Relaxed structures: amorphous Ge25Si20Ga11Se44

A learned potential made each cell by melting and quenching, and DFT then relaxed it at 0 K.

A cell of the glass, with its volume free (Ga10Ge24Se42Si19), relaxed in r2SCAN+rVV10:
95
Lattice="13.3773 0 0 0 13.3773 0 0 0 13.3773" pbc="T T T"
Ge 10.467 9.477 0.061
Se 4.562 3.633 0.209
Se 8.361 6.097 0.208
Ge 6.916 8.053 0.349
Si 2.298 4.259 0.446
Ge 6.606 12.064 0.635
Se 7.898 2.618 1.071
Se 12.295 6.403 1.102
Se 2.66 6.239 1.499
Ga 9.672 1.113 1.575
Ga 3.441 9.494 1.574
Si 0.097 1.567 1.693
Se 11.492 2.75 1.944
Se 1.129 10.411 1.933
Se 3.484 13.375 2.117
Se 1.62 3.143 2.343
Se 10.768 9.686 2.428
Si 11.309 7.471 2.795
Se 6.717 8.224 2.782
Si 1.824 12.23 3.147
Ge 6.863 11.614 3.153
Se 13.243 0.002 3.34
Se 9.536 6.149 3.375
Se 9.215 12.911 3.35
Ge 4.783 9.576 3.714
Ge 5.686 6.064 3.828
Si 5.155 13.331 3.756
Se 6.058 2.083 3.963
Ga 11.7 2.875 4.434
Se 12.727 7.468 4.632
Se 3.719 7.487 4.812
Ga 8.031 0.946 4.896
Se 9.231 3.04 5.112
Ge 12.256 5.155 5.319
Se 2.263 11.541 5.287
Se 2.808 2.048 5.438
Si 9.088 6.972 5.488
Si 3.739 13.287 5.612
Se 9.168 9.236 5.663
Ge 4.863 3.544 5.924
Se 6.989 6.288 5.963
Ge 11.583 9.723 5.968
Ge 12.607 1.288 6.102
Se 1.019 4.963 6.512
Se 7.521 12.601 6.513
Ge 11.486 12.347 6.722
Si 10.48 5.683 6.888
Ga 3.868 7.7 7.262
Ge 1.264 2.344 7.448
Si 9.634 3.493 7.357
Se 1.552 8.361 7.688
Ge 4.641 13.337 7.81
Ge 5.65 2.292 8.039
Se 5.782 9.296 7.955
Se 11.675 2.549 8.068
Se 4.759 5.657 8.222
Se 0.013 12.247 8.338
Si 0.625 6.342 8.366
Se 11.299 9.16 8.459
Si 8.134 0.071 8.587
Ge 11.683 6.77 8.614
Si 7.992 2.416 8.699
Si 4.962 11.244 8.977
Se 10.18 12.46 8.963
Se 2.697 0.703 9.176
Se 8.174 6.613 9.683
Ge 0.043 9.975 9.669
Ge 11.993 0.584 9.863
Ge 4.164 2.491 10.009
Si 3.629 4.826 10.05
Se 3.169 10.405 10.045
Ga 6.432 8.311 10.26
Ge 6.743 12.253 10.254
Ga 1.54 5.787 10.563
Ga 10.59 6.213 10.689
Se 8.051 10.22 10.761
Si 8.672 3.13 10.852
Se 10.845 3.759 11.066
Ga 7.519 5.075 11.463
Ge 5.172 5.215 11.798
Se 1.24 7.882 11.786
Ge 3.055 12.153 11.806
Se 11.968 10.842 11.99
Si 6.364 0.286 12.203
Ge 4.145 1.408 12.25
Se 0.816 4.005 12.154
Si 5.074 7.551 12.231
Si 8.278 1.538 12.46
Se 10.054 0.12 12.804
Ga 10.616 7.088 12.901
Ge 0.761 11.52 13.013
Se 0.488 0.64 13.06
Ge 8.122 10.234 13.215
Se 4.696 10.75 13.209
Si 2.979 7.847 13.259

A cell of the glass, with its volume free (Ga12Ge25Se44Si20), relaxed in r2SCAN+rVV10:
101
Lattice="13.8134 0 0 0 13.8134 0 0 0 13.8134" pbc="T T T"
Ge 8.087 2.839 0.309
Ge 3.754 5.275 0.531
Si 4.606 1.324 0.639
Ge 13.398 5.818 0.654
Ga 3.103 11.317 0.714
Si 9.208 12.281 1.045
Ge 11.009 6.838 1.082
Si 0.063 9.069 1.432
Se 13.023 3.57 1.503
Ga 6.981 9.877 1.492
Se 10.475 0.234 1.635
Si 1.142 2.381 1.73
Ge 3.421 3.145 1.718
Si 5.999 13.556 1.708
Ge 6.347 5.916 1.879
Se 11.652 8.963 2.111
Ge 3.616 7.31 2.203
Se 5.127 11.416 2.199
Se 10.072 5 2.303
Se 0.793 7.072 2.344
Se 1.395 10.647 2.352
Se 8.696 10.964 2.764
Se 6.3 7.984 2.994
Se 3.145 13.639 3.207
Se 6.627 4.187 3.457
Se 13.099 13.326 3.592
Se 6.831 0.489 3.716
Ge 1.104 1.08 3.767
Si 4.38 3.95 3.756
Se 3.405 5.923 4.265
Ga 10.844 4.806 4.637
Si 4.749 0.494 4.722
Se 13.253 4.188 4.934
Se 10.393 7.092 5.18
Se 4.218 2.577 5.608
Se 10.365 11.163 5.59
Se 9.219 3.328 5.663
Si 13.54 12.944 5.777
Se 0.932 10.994 6.11
Ge 1.137 0.977 6.242
Se 7.296 9.098 6.331
Se 4.871 12.785 6.393
Si 13.697 2.915 6.77
Si 11.575 12.482 6.906
Se 6.099 5.528 6.973
Se 10.163 0.493 7.292
Se 2.154 5.856 7.332
Ge 9.847 6.51 7.397
Ga 9.334 9.986 7.387
Ga 3.049 0.072 7.532
Si 7.532 7.211 7.621
Se 12.997 8.188 7.655
Ge 9.946 4.112 7.826
Ga 11.682 2.448 7.961
Si 13.809 10.259 8.057
Si 1.144 4.134 8.339
Si 10.85 8.403 8.393
Se 3.364 9.016 8.45
Se 6.327 2.021 8.732
Ge 5.788 10.087 8.767
Si 6.312 4.324 8.945
Se 12.243 11.696 8.97
Ga 3.138 6.725 9.349
Ge 4.097 1.311 9.357
Se 13.066 5.076 9.404
Se 8.42 11.396 9.379
Ga 9.624 13.428 9.483
Si 1.732 10.213 9.618
Se 2.003 12.53 9.635
Se 6.925 7.987 9.706
Ge 8.537 4.497 9.822
Se 12.416 1.468 10.15
Ge 2.712 3.246 10.063
Ge 4.491 4.987 10.308
Se 10.853 8.512 10.702
Si 12.901 3.561 11.047
Ga 9.591 6.382 11.097
Se 1.317 6.897 11.076
Ge 3.877 13.284 11.088
Se 5.269 11.314 11.208
Ge 10.318 0.97 11.355
Ga 8.932 10.066 11.451
Ge 9.122 3.077 11.788
Ge 1.818 9.15 11.821
Ge 1.242 3.126 12.059
Se 11.158 4.427 12.302
Ge 5.407 4.834 12.573
Se 5.907 2.313 12.721
Se 5.443 7.994 12.71
Ga 3.965 9.9 12.807
Ge 1.589 5.378 13.045
Se 13.533 9.315 13
Se 13.625 13.218 12.998
Si 7.496 8.987 13.139
Se 10.438 11.267 13.153
Ge 8.961 7.048 13.349
Ga 11.318 13.636 13.254
Ge 3.096 13.595 13.429
Si 1.161 1.148 13.529
Si 7.504 5.214 13.733
Se 7.395 13.126 13.738

A cell of the glass, with its volume free (Ga10Ge25Se44Si20), relaxed in r2SCAN+rVV10:
99
Lattice="13.6694 0 0 0 13.6694 0 0 0 13.6694" pbc="T T T"
Se 12.103 13.243 0.082
Ga 10.454 9.267 0.228
Se 7.969 13.279 0.682
Se 4.04 2.75 0.772
Se 3.287 6.713 0.819
Se 10.064 7.02 0.844
Ge 6.158 7.942 0.896
Se 10.311 3.068 1.007
Ge 3.982 9.099 1.028
Ge 5.978 4.182 1.363
Se 7.712 9.694 1.877
Se 1.588 0.886 2.051
Ge 8.838 1.383 2.051
Ge 11.508 10.305 2.224
Ge 0.072 9.327 2.272
Si 12.135 12.59 2.259
Ga 6.94 12.015 2.477
Ge 5.156 6.276 2.553
Se 4.576 12.191 2.833
Se 12.805 5.468 2.901
Ga 6.946 2.618 2.989
Si 3.858 10.098 3.255
Si 0.542 13.05 3.324
Ge 10.338 0.027 3.471
Si 13.621 7.457 3.699
Ge 1.507 10.738 3.748
Se 8.187 6.592 3.907
Ga 7.299 8.814 4.07
Se 5.221 1.454 4.248
Se 1.981 3.066 4.448
Si 0.634 4.862 4.501
Ge 8.455 12.351 4.493
Ge 11.192 10.169 4.65
Se 1.911 6.758 4.673
Se 5.044 9 4.906
Se 11.246 1.592 5.111
Ga 13.365 0.275 5.377
Se 8.003 3.38 5.366
Se 8.948 10.126 5.495
Se 5.016 5.098 5.685
Si 7.254 5.578 5.702
Se 12.549 8.267 5.678
Si 5.746 2.913 5.87
Ge 0.566 10.145 6.108
Ge 12.419 11.831 6.111
Se 13.011 4.319 6.356
Se 7.84 13.38 6.594
Si 1.287 3.041 6.663
Ga 9.977 0.925 7.182
Se 0.854 0.978 7.381
Se 3.945 11.21 7.525
Se 5.25 1.93 7.824
Si 8.03 6.11 7.877
Se 10.015 5.029 8.04
Se 6.974 9.627 8.01
Se 11.156 12.601 8.003
Se 2.502 4.275 8.067
Ge 0.613 5.864 8.093
Si 1.994 10.209 8.161
Ge 9.313 2.811 8.717
Ge 8.115 11.665 8.742
Se 10.682 8.92 8.835
Si 8.52 8.183 8.866
Ga 6.878 3.102 9.156
Se 2.27 8.17 9.224
Se 6.386 5.456 9.309
Se 0.823 11.681 9.49
Si 4.568 11.654 9.713
Se 12.84 4.82 9.883
Se 6.405 12.95 9.902
Ga 10.128 10.802 10.316
Se 2.822 1.346 10.507
Si 2.629 12.619 10.606
Ge 12.806 2.595 10.668
Ge 11.581 12.835 10.696
Se 5.283 9.824 10.906
Ge 10.288 2.559 10.962
Se 9.498 0.319 11.181
Ge 12.392 7.113 11.194
Ge 8.332 7.643 11.243
Si 3.362 8.677 11.204
Se 3.256 4.799 11.304
Se 6.612 2.493 11.619
Ge 1.056 2.03 12.138
Ge 10.239 6.288 12.248
Si 4.112 6.675 12.206
Se 8.704 9.896 12.225
Se 12.355 9.597 12.305
Ga 4.528 1.468 12.42
Si 6.462 6.718 12.426
Si 9.432 4.023 12.751
Si 7.102 4.429 12.918
Si 2.478 12.251 12.851
Ge 2.385 9.896 12.988
Se 0.233 6.595 13.109
Se 4.686 12.874 13.151
Ge 2.035 4.11 13.345
Ga 0.779 0.081 13.613
Si 0.398 8.787 13.625

A cell of the glass, with its volume free (Ga12Ge25Se44Si20), relaxed in r2SCAN+rVV10:
101
Lattice="13.6312 0 0 0 13.6312 0 0 0 13.6312" pbc="T T T"
Ge 5.162 1.224 0.182
Si 8.889 3.453 0.231
Si 3.426 9.273 0.19
Se 4.863 11.099 0.415
Se 12.121 9.697 0.703
Ge 8.366 9.643 0.8
Se 4.21 7.266 0.862
Ge 7.337 0.057 1.078
Se 1.019 0.333 1.236
Si 10.344 8.241 1.183
Se 0.307 6.547 1.272
Se 1.866 10.142 1.63
Ge 12.393 3.011 1.846
Si 0.118 8.667 2.017
Ge 3.063 1.596 2.052
Ge 8.535 1.976 2.142
Ge 5.87 4.658 2.574
Se 10.741 1.158 2.723
Se 7.735 6.311 2.988
Ge 3.002 7.563 2.971
Ga 7.291 9.951 3.064
Se 3.346 12.886 3.179
Se 7.323 12.472 3.257
Se 10.904 4.214 3.515
Ge 10.616 8.144 3.612
Se 5.02 9.062 3.88
Ge 7.311 3.169 4.081
Se 4.045 5.461 4.124
Se 1.574 2.531 4.176
Si 12.89 8.642 4.246
Se 12.958 12.889 4.351
Ga 5.332 13.086 4.462
Ga 1.539 0.095 4.642
Si 11.21 6.128 4.722
Ge 8.683 8.992 4.904
Ge 11.387 2.279 5.086
Se 13.425 6.536 5.086
Se 5.685 1.641 5.317
Si 7.787 6.809 5.251
Se 1.858 10.659 5.289
Ga 5.421 6.984 5.41
Ga 3.41 2.544 5.714
Ge 9.083 3.164 5.919
Ga 3.988 9.91 5.958
Si 13.465 9.938 6.154
Se 10.117 12.028 6.309
Ge 9.523 5.575 6.382
Se 5.615 11.644 6.423
Si 12.466 12.029 6.439
Se 2.424 0.517 6.871
Se 13.477 3.762 6.965
Si 9.531 9.884 6.98
Se 4.1 4.252 7.176
Se 3.971 7.848 7.214
Ga 4.227 12.862 8.038
Se 13.462 8.818 8.147
Ga 0.355 1.799 8.229
Ge 8.313 2.782 8.26
Ge 11.06 8.602 8.44
Si 13.093 13.167 8.444
Se 7.614 9.669 8.534
Se 7.639 0.487 8.575
Ge 10.312 6.268 8.625
Ga 12.22 4.762 8.721
Se 2.93 10.956 8.855
Si 4.321 2.905 8.995
Ga 5.589 8.101 9.041
Si 5.491 0.871 9.247
Se 10.736 2.7 9.304
Se 6.517 5.875 9.306
Se 11.088 12.822 9.564
Ge 2.144 2.4 9.79
Ga 1.194 12.39 10.018
Si 9.029 3.86 10.333
Si 5.121 4.466 10.517
Ge 4.432 9.822 10.467
Se 10.863 9.326 10.761
Ga 8.506 9.516 10.843
Se 13.367 5.268 10.903
Ge 8.976 6.296 10.892
Si 2.462 0.474 11.149
Se 3.422 5.846 11.126
Si 1.745 4.254 11.218
Se 7.876 11.944 11.386
Ge 4.803 0.327 11.503
Si 12.083 12.905 11.617
Se 2.559 9.079 11.732
Se 12.769 1.493 11.796
Ge 5.434 11.632 11.799
Se 8.292 2.193 11.889
Se 0.062 11.377 11.898
Ge 6.084 3.28 12.517
Ge 13.156 7.557 12.633
Se 7.223 8.524 12.604
Si 1.168 1.325 12.865
Ge 10.751 6.646 12.906
Se 1.768 3.503 13.403
Se 11.039 4.153 13.529
Se 7.375 5.115 13.533
Se 10.681 13.056 13.455
Si 8.673 11.951 13.56

A cell of the glass, with its volume free (Ga10Ge25Se44Si20), relaxed in r2SCAN+rVV10:
99
Lattice="13.7261 0 0 0 13.7261 0 0 0 13.7261" pbc="T T T"
Si 8.025 10.346 0.074
Si 5.33 6.522 0.541
Si 8.793 8.192 0.483
Se 13.529 1.743 0.686
Si 11.342 2.434 0.776
Se 1.006 11.444 0.942
Se 5.353 8.621 1.346
Si 0.702 9.132 1.284
Ga 8.01 0.258 1.435
Se 8.447 4.841 1.443
Se 11.835 4.642 1.47
Si 12.072 8.857 1.616
Ge 12.177 13.105 1.613
Si 10.964 10.998 1.735
Ge 0.467 3.695 1.994
Si 7.667 11.622 1.981
Si 4.727 13.425 2.333
Se 10.186 1.135 2.358
Se 4.843 5.143 2.352
Ga 9.206 8.227 2.854
Se 6.233 1.396 2.99
Se 2.027 8.394 3.002
Se 5.616 11.426 3.001
Si 6.979 5.372 3.063
Si 1.266 12.137 3.129
Se 2.737 0.17 3.358
Se 9.305 10.746 3.447
Se 11.468 7.739 3.546
Se 13.118 13.144 3.89
Se 7.123 7.479 4.154
Si 1.689 10.193 4.392
Se 7.824 4.108 4.736
Ge 13.371 5.161 4.867
Se 11.315 3.672 5.425
Se 3.68 10.495 5.392
Ga 6.246 1.094 5.547
Se 13.593 9.651 5.596
Se 4.194 2.103 6.041
Si 7.656 6.039 5.991
Se 6.926 12.574 6.101
Ge 13.022 2.016 6.342
Se 1.263 3.75 6.347
Se 10.574 13.334 6.252
Ge 4.553 7.475 6.599
Se 9.442 7.027 6.904
Se 12.879 6.63 6.989
Se 8.009 2.024 7.258
Ga 10.942 5.21 7.293
Si 8.544 13.511 7.364
Se 6.015 5.701 7.501
Se 5.82 9.682 7.596
Se 0.257 12.834 7.631
Ge 3.663 10.904 7.759
Ge 0.225 10.307 7.857
Ge 1.004 5.491 8.049
Si 11.738 12.49 8.011
Se 11.547 10.239 8.221
Ga 4.418 1.551 8.333
Ge 2.92 7.056 8.493
Ga 12.165 2.304 8.766
Ge 3.483 13.063 9.001
Ge 2.241 9.345 9.095
Se 10.269 3.859 9.208
Ge 6.572 2.245 9.372
Si 8.817 12.863 9.633
Si 6.394 10.218 9.764
Se 8.69 10.549 9.906
Se 11.076 13.559 9.968
Se 3.113 3.556 10.14
Se 12.656 7.702 10.118
Ge 1.188 13.468 10.117
Ga 0.859 4.656 10.334
Ge 4.219 5.943 10.402
Ge 5.271 12.246 10.455
Ge 7.034 0.245 10.796
Se 13.291 2.668 10.927
Ge 6.323 4.344 10.882
Se 6.014 8.34 10.984
Ge 11.626 9.604 11.283
Se 0.21 11.487 11.33
Ga 11.239 3.987 11.496
Se 8.337 5.582 11.518
Ge 2.188 10.136 11.495
Ge 0.199 6.521 11.817
Ga 3.456 2.847 12.488
Ge 4.213 11.347 12.478
Se 10.029 2.269 12.693
Se 2.647 0.668 12.845
Ge 3.432 6.429 12.801
Ge 11.862 5.857 12.947
Ge 1.657 8.17 12.939
Ga 5.863 9.738 12.977
Si 6.614 0.744 13.131
Se 5.829 2.966 13.14
Ge 11.013 8.103 13.316
Se 9.954 11.582 13.39
Se 2.13 4.521 13.639
Si 7.602 6.282 13.564
Si 4.536 13.401 13.68

A cell of the glass, with its volume free (Ga12Ge25Se44Si20), relaxed in r2SCAN+rVV10:
101
Lattice="13.705 0 0 0 13.705 0 0 0 13.705" pbc="T T T"
Si 9.414 6.191 0.02
Se 8.87 8.381 0.119
Si 3.775 10.203 0.236
Se 6.376 3.704 0.364
Ge 1.553 9.278 0.48
Se 8.955 1.436 0.595
Ga 3.322 0.229 0.696
Se 4.848 7.186 0.867
Si 10.881 9.394 0.856
Se 5.821 13.166 0.87
Se 1.468 5.448 1.088
Ge 11.167 1.878 1.452
Ge 12.826 5.893 1.509
Si 2.571 7.406 1.502
Se 10.144 11.417 1.665
Ga 12.04 13.195 1.689
Si 5.081 11.185 1.957
Se 9.394 5.299 2.174
Ge 12.271 8.187 2.443
Ge 0.436 9.834 2.62
Se 6.979 9.953 2.647
Ge 11.534 4.062 2.823
Ge 2.268 13.364 2.913
Se 5.442 1.729 3.047
Ge 0.015 12.197 3.153
Se 5.609 5.171 3.282
Se 2.616 7.097 3.888
Ge 4.073 12.032 3.953
Ge 8.923 6.871 4.139
Ge 10.822 10.832 4.164
Se 8.683 3.058 4.325
Si 10.822 8.386 4.331
Se 8.194 13.399 4.255
Si 4.846 3.385 4.394
Ga 6.738 8.194 4.439
Se 2.554 3.524 4.5
Ga 8.416 10.926 4.646
Ga 5.714 0.016 4.7
Si 1.941 1.315 4.678
Ge 1.636 9.161 4.664
Ge 4.822 6.685 4.938
Se 13.418 1.413 5.201
Si 13.493 12.817 5.44
Se 13.298 4.772 5.577
Si 9.203 4.922 5.631
Ge 3.222 10.656 5.806
Si 8.583 1.351 5.859
Si 11.75 7.738 6.388
Se 7.328 9.544 6.432
Si 5.88 3.406 6.539
Se 11.569 12.296 6.52
Se 2.935 0.559 6.635
Se 0.378 8.233 6.637
Si 11.361 5.42 6.688
Si 1.7 12.294 6.739
Se 6.487 1.152 6.916
Ga 3.617 5.903 7.006
Se 7.473 4.955 7.2
Ge 1.06 5.84 7.196
Se 10.186 1.718 7.307
Ga 4.993 9.708 7.265
Se 4.297 3.738 8.136
Se 4.775 7.544 8.406
Ge 11.65 9.058 8.441
Se 8.258 12.007 8.488
Ga 12.399 11.418 8.556
Se 1.059 11.723 8.843
Se 11.252 4.897 8.885
Se 0.71 2.35 9.287
Ge 9.423 0.418 9.392
Ga 13.498 5.649 9.355
Ge 2.859 8.924 9.52
Se 3.888 0.435 9.768
Se 5.028 10.412 9.777
Se 9.647 8.742 9.916
Se 13.315 8.032 9.985
Si 9.265 11.104 10.275
Ga 5.492 3.279 10.521
Se 11.237 12.256 10.515
Ge 1.507 0.471 10.701
Ge 7.337 1.492 10.7
Ge 1.108 4.115 10.792
Si 4.563 12.376 10.946
Se 6.65 5.622 11.081
Se 11.046 2.363 11.257
Se 2.933 7.775 11.631
Ga 11.489 8.08 11.576
Ge 3.406 3.866 11.755
Ge 6.581 13.166 11.987
Se 8.144 11.32 12.244
Si 8.947 2.491 12.262
Ge 5.1 8.708 12.503
Ge 2.49 1.803 12.648
Se 2.921 11.935 12.568
Si 7.951 4.596 12.694
Se 11.523 5.93 12.795
Se 12.122 9.971 12.787
Ga 4.887 5.302 12.983
Si 12.299 1.673 13.058
Se 0.38 3.141 13.077
Se 13.151 13.293 13.207
